Relaxed structures: Pm-3m SmRh(111) on P213 CoSi(110)

5 cells of SmRh(111) on 4 of CoSi(110), with [1-21] along [001]; the film is strained by +3.0% and +0.9% in the plane and −1.8% along its normal. The learned potential PET-MAD placed the film on the substrate, for up to three pairs of terminations. DFT then relaxed up to 6 Å on each side of the interface, with the rest of the substrate held and the rest of the film rigid, and the same atoms of each slab alone.

The interface (64 Co, 30 Rh, 64 Si and 30 Sm atoms), relaxed in r2SCAN+rVV10:
188
Lattice="-8.7518 0 0 -4.3759 -12.3769 0 0 0 36" pbc="T T F"
Si -10.477 -6.314 6.509
Si -6.101 -6.314 6.509
Si -6.101 -0.125 6.509
Si -1.725 -0.125 6.509
Si -11.388 -8.728 7.067
Si -7.012 -8.728 7.067
Co -8.267 -6.851 7.083
Co -3.891 -6.851 7.083
Si -7.012 -2.539 7.067
Si -2.636 -2.539 7.067
Co -8.267 -0.662 7.083
Co -3.891 -0.662 7.083
Co -9.238 -9.212 7.725
Co -4.862 -9.212 7.725
Co -9.238 -3.024 7.725
Co -4.862 -3.024 7.725
Co -11.382 -10.851 7.897
Co -7.006 -10.851 7.897
Co -7.006 -4.662 7.897
Co -2.63 -4.662 7.897
Si -9.153 -11.366 8.402
Si -4.778 -11.366 8.402
Si -9.153 -5.177 8.402
Si -4.778 -5.177 8.402
Co -10.476 -7.069 8.643
Co -6.1 -7.069 8.643
Co -6.1 -0.881 8.643
Co -1.724 -0.881 8.643
Si -8.342 -7.726 9.155
Si -3.966 -7.726 9.155
Si -8.342 -1.538 9.155
Si -3.966 -1.538 9.155
Si -10.533 -9.307 9.518
Si -6.157 -9.307 9.518
Si -6.157 -3.118 9.518
Si -1.781 -3.118 9.518
Si -11.351 -11.784 10.09
Si -6.975 -11.784 10.09
Co -8.286 -9.947 10.115
Co -3.91 -9.947 10.115
Si -6.975 -5.596 10.09
Si -2.599 -5.596 10.09
Co -8.286 -3.759 10.115
Co -3.91 -3.759 10.115
Co -9.218 -12.374 10.763
Co -4.842 -12.374 10.763
Co -9.218 -6.185 10.763
Co -4.842 -6.185 10.763
Co -11.401 -7.736 11.011
Co -7.025 -7.736 11.011
Co -7.025 -1.548 11.011
Co -2.65 -1.548 11.011
Co -10.476 -10.174 11.649
Co -6.1 -10.174 11.649
Si -9.162 -8.314 11.637
Si -4.786 -8.314 11.637
Co -6.1 -3.985 11.649
Co -1.725 -3.985 11.649
Si -9.162 -2.125 11.637
Si -4.786 -2.125 11.637
Si -8.342 -10.83 12.214
Si -3.966 -10.83 12.214
Si -8.342 -4.641 12.214
Si -3.966 -4.641 12.214
Si -10.53 -6.188 12.601
Si -6.154 -6.188 12.601
Si -6.154 0 12.601
Si -1.778 0 12.601
Si -11.344 -8.704 13.19
Si -6.973 -8.7 13.194
Co -8.29 -6.832 13.2
Co -3.914 -6.835 13.181
Si -6.969 -2.512 13.207
Si -2.611 -2.516 13.189
Co -3.928 -0.651 13.205
Co -8.287 -0.648 13.178
Co -9.187 -9.276 13.812
Co -4.83 -9.289 13.821
Co -9.203 -3.096 13.823
Co -4.84 -3.098 13.848
Co -11.399 -10.829 14.076
Co -7.036 -10.834 14.077
Co -7.03 -4.639 14.086
Co -2.664 -4.647 14.08
Si -4.783 -11.416 14.73
Co -6.1 -7.075 14.737
Si -9.179 -5.218 14.744
Si -4.788 -5.208 14.72
Co -1.747 -0.901 14.708
Si -9.165 -11.405 14.762
Co -10.469 -7.077 14.752
Co -6.09 -0.87 14.778
Si -8.343 -7.727 15.34
Si -3.949 -7.734 15.287
Si -8.326 -1.531 15.287
Si -4.005 -1.557 15.352
Si -10.516 -9.306 15.63
Si -1.835 -3.105 15.628
Si -6.149 -9.277 15.665
Si -6.142 -3.092 15.736
Co -3.909 -9.951 16.231
Co -8.258 -9.935 16.247
Si -7.007 -11.863 16.34
Si -6.981 -5.62 16.314
Co -8.303 -3.757 16.252
Co -3.953 -3.767 16.321
Si -11.321 -11.791 16.449
Si -2.607 -5.647 16.414
Co -4.788 -6.17 16.873
Co -0.498 -0.023 16.851
Co -9.207 -6.144 16.981
Co -9.155 -12.364 17.075
Co -11.385 -7.855 17.112
Co -2.733 -1.653 17.15
Co -6.998 -1.565 17.127
Co -6.993 -7.724 17.178
Si -9.212 -2.104 17.605
Co -6.101 -10.208 17.713
Co -10.386 -10.068 17.688
Si -4.778 -8.312 17.686
Co -1.757 -3.963 17.682
Co -6.324 -4.04 17.836
Si -9.112 -8.171 17.974
Si -4.787 -2.106 18.255
Si -8.375 -10.49 18.465
Si -8.566 -4.401 18.617
Si -4.88 -11.717 18.936
Si -5.629 -6.243 18.877
Rh -4.028 -4.351 18.879
Rh -7.204 -12.293 19.087
Rh -3.65 -9.708 19.135
Rh -7.894 -6.5 19.375
Rh -7.794 -2.195 19.458
Sm -11.031 -6.515 19.582
Sm -10.647 -12.069 19.731
Rh -9.433 -9.086 20.138
Sm -1.941 -2.301 20.112
Sm -6.392 -9.143 20.226
Sm -6.294 -4.146 20.671
Rh -4.686 -1.816 20.796
Rh -4.966 -6.722 21.096
Rh -4.838 -11.884 21.199
Rh -9.211 -4.456 21.156
Sm -7.786 -11.826 21.942
Sm -12.036 -9.356 21.938
Sm -8.038 -6.935 22.141
Sm -3.372 -4.479 22.195
Sm -7.861 -1.802 22.287
Rh -10.69 -11.815 22.989
Rh -10.824 -6.883 22.997
Rh -6.291 -9.407 23.097
Rh -1.984 -1.899 23.07
Rh -6.379 -4.54 23.33
Sm -9.264 -9.436 24.009
Sm -4.86 -1.917 23.987
Sm -4.904 -11.752 24.099
Sm -4.904 -6.986 24.055
Sm -9.277 -4.42 24.104
Rh -7.811 -11.855 25.112
Rh -3.435 -9.379 25.112
Rh -7.811 -6.904 25.112
Rh -3.435 -4.429 25.112
Rh -7.811 -1.953 25.112
Sm -10.733 -11.854 26.011
Sm -6.357 -9.379 26.011
Sm -10.733 -6.904 26.011
Sm -6.357 -4.428 26.011
Sm -1.982 -1.953 26.011
Rh -4.903 -11.853 27.049
Rh -9.279 -9.378 27.049
Rh -4.903 -6.903 27.049
Rh -9.279 -4.427 27.049
Rh -4.903 -1.952 27.049
Sm -7.826 -11.855 27.901
Sm -3.45 -9.38 27.901
Sm -7.826 -6.904 27.901
Sm -3.45 -4.429 27.901
Sm -7.826 -1.954 27.901
Rh -10.735 -11.853 28.78
Rh -6.359 -9.377 28.78
Rh -10.735 -6.902 28.78
Rh -6.359 -4.426 28.78
Rh -1.983 -1.951 28.78
Sm -4.933 -11.857 29.75
Sm -9.309 -9.381 29.75
Sm -4.933 -6.906 29.75
Sm -9.309 -4.431 29.75
Sm -4.933 -1.955 29.75

The strained slab of Pm-3m SmRh(111) alone (30 Rh and 30 Sm atoms), relaxed in r2SCAN+rVV10:
60
Lattice="-8.7518 0 0 -4.3759 -12.3769 0 0 0 24" pbc="T T F"
Rh -6.501 -11.889 6.779
Rh -4.027 -10.491 6.78
Rh -8.401 -0.909 6.801
Rh -8.039 -6.621 6.999
Rh -3.731 -4.806 6.992
Sm -10.484 -11.88 7.315
Sm -6.433 -9.19 7.32
Sm -10.732 -6.937 7.347
Sm -6.401 -4.412 7.343
Sm -2.06 -2.202 7.332
Rh -9.247 -9.352 8.468
Rh -4.951 -6.928 8.467
Rh -9.32 -4.457 8.478
Rh -4.887 -2.023 8.477
Rh -4.877 -11.873 8.775
Sm -7.72 -11.876 9.328
Sm -3.434 -9.422 9.306
Sm -7.813 -1.946 9.325
Sm -7.819 -6.89 9.534
Sm -3.456 -4.488 9.522
Rh -10.717 -11.87 10.308
Rh -6.305 -9.415 10.338
Rh -10.747 -6.96 10.337
Rh -6.374 -4.405 10.339
Rh -1.936 -1.961 10.336
Sm -9.275 -9.435 11.288
Sm -4.872 -6.967 11.314
Sm -9.256 -4.407 11.319
Sm -4.894 -1.939 11.293
Sm -4.851 -11.873 11.427
Rh -7.795 -11.882 12.394
Rh -3.419 -9.406 12.394
Rh -7.795 -6.931 12.394
Rh -3.419 -4.456 12.394
Rh -7.795 -1.98 12.394
Sm -10.717 -11.881 13.294
Sm -6.341 -9.406 13.294
Sm -10.717 -6.931 13.294
Sm -6.341 -4.455 13.294
Sm -1.965 -1.98 13.294
Rh -4.886 -11.88 14.332
Rh -9.262 -9.405 14.332
Rh -4.886 -6.93 14.332
Rh -9.262 -4.454 14.332
Rh -4.886 -1.979 14.332
Sm -7.809 -11.882 15.184
Sm -3.433 -9.407 15.184
Sm -7.809 -6.931 15.184
Sm -3.433 -4.456 15.184
Sm -7.809 -1.981 15.184
Rh -10.719 -11.88 16.063
Rh -6.343 -9.404 16.063
Rh -10.719 -6.929 16.063
Rh -6.343 -4.454 16.063
Rh -1.967 -1.978 16.063
Sm -4.917 -11.884 17.032
Sm -9.292 -9.409 17.032
Sm -4.917 -6.933 17.032
Sm -9.292 -4.458 17.032
Sm -4.917 -1.982 17.032

The interface (64 Co, 30 Rh, 64 Si and 30 Sm atoms), relaxed in r2SCAN+rVV10:
188
Lattice="-8.7518 0 0 -4.3759 -12.3769 0 0 0 38.4" pbc="T T F"
Si -10.477 -6.314 7.675
Si -6.101 -6.314 7.675
Si -6.101 -0.125 7.675
Si -1.725 -0.125 7.675
Si -11.388 -8.728 8.233
Si -7.012 -8.728 8.233
Co -8.267 -6.851 8.249
Co -3.891 -6.851 8.249
Si -7.012 -2.539 8.233
Si -2.636 -2.539 8.233
Co -8.267 -0.662 8.249
Co -3.891 -0.662 8.249
Co -9.238 -9.212 8.891
Co -4.862 -9.212 8.891
Co -9.238 -3.024 8.891
Co -4.862 -3.024 8.891
Co -11.382 -10.851 9.063
Co -7.006 -10.851 9.063
Co -7.006 -4.662 9.063
Co -2.63 -4.662 9.063
Si -9.153 -11.366 9.568
Si -4.778 -11.366 9.568
Si -9.153 -5.177 9.568
Si -4.778 -5.177 9.568
Co -10.476 -7.069 9.809
Co -6.1 -7.069 9.809
Co -6.1 -0.881 9.809
Co -1.724 -0.881 9.809
Si -8.342 -7.726 10.32
Si -3.966 -7.726 10.32
Si -8.342 -1.538 10.32
Si -3.966 -1.538 10.32
Si -10.533 -9.307 10.684
Si -6.157 -9.307 10.684
Si -6.157 -3.118 10.684
Si -1.781 -3.118 10.684
Si -11.351 -11.784 11.256
Si -6.975 -11.784 11.256
Co -8.286 -9.947 11.281
Co -3.91 -9.947 11.281
Si -6.975 -5.596 11.256
Si -2.599 -5.596 11.256
Co -8.286 -3.759 11.281
Co -3.91 -3.759 11.281
Co -9.218 -12.374 11.929
Co -4.842 -12.374 11.929
Co -9.218 -6.185 11.929
Co -4.842 -6.185 11.929
Co -11.401 -7.736 12.177
Co -7.025 -7.736 12.177
Co -7.025 -1.548 12.177
Co -2.65 -1.548 12.177
Co -10.476 -10.174 12.815
Co -6.1 -10.174 12.815
Si -9.162 -8.314 12.803
Si -4.786 -8.314 12.803
Co -6.1 -3.985 12.815
Co -1.725 -3.985 12.815
Si -9.162 -2.125 12.803
Si -4.786 -2.125 12.803
Si -8.342 -10.83 13.38
Si -3.966 -10.83 13.38
Si -8.342 -4.641 13.38
Si -3.966 -4.641 13.38
Si -10.53 -6.188 13.767
Si -6.154 -6.188 13.767
Si -6.154 0 13.767
Si -1.778 0 13.767
Co -8.294 -6.839 14.344
Co -3.914 -6.84 14.348
Si -11.358 -8.712 14.366
Si -6.979 -8.715 14.365
Si -6.976 -2.513 14.362
Si -2.593 -2.513 14.368
Co -8.29 -0.651 14.364
Co -3.915 -0.645 14.351
Co -9.21 -9.292 14.99
Co -4.833 -9.291 14.995
Co -9.194 -3.094 14.986
Co -4.824 -3.097 14.974
Co -7.028 -4.642 15.248
Co -2.643 -4.64 15.245
Co -11.411 -10.838 15.265
Co -7.029 -10.837 15.27
Si -9.164 -11.408 15.919
Si -4.788 -11.414 15.929
Co -10.479 -7.078 15.89
Co -6.102 -7.087 15.871
Si -9.166 -5.223 15.887
Si -4.782 -5.221 15.9
Co -6.103 -0.877 15.911
Co -1.698 -0.889 15.9
Si -8.356 -7.739 16.462
Si -3.991 -7.718 16.474
Si -8.34 -1.542 16.516
Si -3.994 -1.526 16.463
Si -10.547 -9.293 16.837
Si -6.139 -3.071 16.811
Si -6.158 -9.291 16.861
Si -1.741 -3.11 16.852
Co -3.948 -9.936 17.448
Co -8.281 -3.768 17.424
Co -3.901 -3.744 17.407
Co -8.31 -9.946 17.456
Si -6.98 -5.67 17.473
Si -2.588 -5.617 17.523
Si -11.346 -11.836 17.569
Si -6.939 -11.828 17.56
Co -9.219 -6.203 18.087
Co -4.835 -6.142 18.082
Co -9.175 -12.32 18.165
Co -2.694 -1.62 18.197
Co -0.411 -0.026 18.176
Co -11.429 -7.784 18.257
Co -7.066 -7.789 18.268
Co -6.976 -1.625 18.325
Co -6.085 -4.025 18.805
Co -10.569 -10.14 18.929
Co -6.144 -10.12 18.983
Si -9.183 -8.302 19.025
Co -1.73 -3.946 18.964
Si -4.771 -8.171 19.063
Si -8.942 -2.221 19.2
Si -4.715 -2.018 19.267
Si -8.321 -4.745 19.524
Si -3.95 -4.507 19.528
Si -8.397 -10.682 19.63
Si -4.092 -10.659 19.616
Sm -2.188 -0.557 20.544
Sm -10.769 -12.224 20.68
Sm -10.701 -6.379 20.678
Rh -4.743 -6.377 20.782
Sm -6.888 -8.385 21.058
Rh -9.593 -9.18 21.289
Sm -6.327 -3.61 21.329
Rh -9.188 -3.498 21.391
Rh -4.996 -10.934 21.781
Rh -4.519 -1.476 21.821
Sm -3.587 -8.738 22.429
Sm -3.172 -3.708 22.484
Sm -8.117 -11.073 22.852
Sm -8.217 -6.027 22.936
Sm -8.364 -1.151 22.92
Rh -11.043 -11.113 23.689
Rh -2.208 -6.156 23.779
Rh -2.285 -1.114 23.794
Rh -6.643 -8.599 23.862
Rh -6.891 -3.676 23.961
Sm -5.106 -6.128 24.468
Sm -5.216 -1.278 24.642
Sm -9.627 -8.619 24.656
Sm -5.173 -10.968 24.759
Sm -9.649 -3.649 24.843
Rh -3.729 -8.559 25.525
Rh -8.178 -11.104 25.633
Rh -8.06 -6.163 25.64
Rh -3.787 -3.689 25.553
Rh -8.165 -1.144 25.645
Sm -11.043 -11.079 26.718
Sm -6.667 -8.604 26.718
Sm -2.291 -6.129 26.718
Sm -6.667 -3.653 26.718
Sm -2.291 -1.178 26.718
Rh -5.222 -11.079 27.649
Rh -9.598 -8.603 27.649
Rh -5.222 -6.128 27.649
Rh -9.598 -3.653 27.649
Rh -5.222 -1.177 27.649
Sm -8.129 -11.078 28.534
Sm -3.753 -8.603 28.534
Sm -8.129 -6.127 28.534
Sm -3.753 -3.652 28.534
Sm -8.129 -1.177 28.534
Rh -11.033 -11.072 29.552
Rh -6.657 -8.596 29.552
Rh -2.281 -6.121 29.552
Rh -6.657 -3.646 29.552
Rh -2.281 -1.17 29.552
Sm -5.197 -11.076 30.536
Sm -9.573 -8.601 30.536
Sm -5.197 -6.125 30.536
Sm -9.573 -3.65 30.536
Sm -5.198 -1.175 30.536
Rh -7.971 -11.051 31.044
Rh -3.595 -8.576 31.044
Rh -7.971 -6.101 31.044
Rh -3.595 -3.625 31.044
Rh -7.971 -1.15 31.044

The strained slab of Pm-3m SmRh(111) alone (30 Rh and 30 Sm atoms), relaxed in r2SCAN+rVV10:
60
Lattice="-8.7518 0 0 -4.3759 -12.3769 0 0 0 23.04" pbc="T T F"
Sm -10.991 -11.086 6.35
Sm -6.615 -8.611 6.35
Sm -2.239 -6.135 6.35
Sm -6.615 -3.66 6.35
Sm -2.239 -1.184 6.35
Rh -5.196 -11.089 7.341
Rh -9.572 -8.613 7.341
Rh -5.196 -6.138 7.341
Rh -9.572 -3.663 7.341
Rh -5.196 -1.187 7.341
Sm -8.106 -11.089 8.239
Sm -3.73 -8.614 8.239
Sm -8.106 -6.138 8.239
Sm -3.73 -3.663 8.239
Sm -8.106 -1.188 8.239
Rh -11.025 -11.086 9.11
Rh -6.649 -8.611 9.11
Rh -2.273 -6.135 9.11
Rh -6.649 -3.66 9.11
Rh -2.273 -1.185 9.11
Sm -5.193 -11.09 10.176
Sm -9.569 -8.615 10.176
Sm -5.193 -6.139 10.176
Sm -9.569 -3.664 10.176
Sm -5.193 -1.189 10.176
Rh -8.114 -11.093 11.085
Rh -3.738 -8.618 11.085
Rh -8.114 -6.142 11.085
Rh -3.738 -3.667 11.085
Rh -8.114 -1.192 11.085
Sm -11.018 -11.092 12.181
Sm -6.642 -8.617 12.181
Sm -2.266 -6.142 12.181
Sm -6.642 -3.666 12.181
Sm -2.266 -1.191 12.181
Rh -5.196 -11.092 13.112
Rh -9.572 -8.616 13.112
Rh -5.196 -6.141 13.112
Rh -9.572 -3.666 13.112
Rh -5.196 -1.19 13.112
Sm -8.104 -11.091 13.997
Sm -3.728 -8.616 13.997
Sm -8.104 -6.14 13.997
Sm -3.728 -3.665 13.997
Sm -8.104 -1.19 13.997
Rh -11.008 -11.085 15.015
Rh -6.632 -8.609 15.015
Rh -2.256 -6.134 15.015
Rh -6.632 -3.659 15.015
Rh -2.256 -1.183 15.015
Sm -5.172 -11.089 15.999
Sm -9.548 -8.614 15.999
Sm -5.172 -6.138 15.999
Sm -9.548 -3.663 15.999
Sm -5.172 -1.188 15.999
Rh -7.945 -11.064 16.507
Rh -3.569 -8.589 16.507
Rh -7.945 -6.114 16.507
Rh -3.569 -3.638 16.507
Rh -7.945 -1.163 16.507
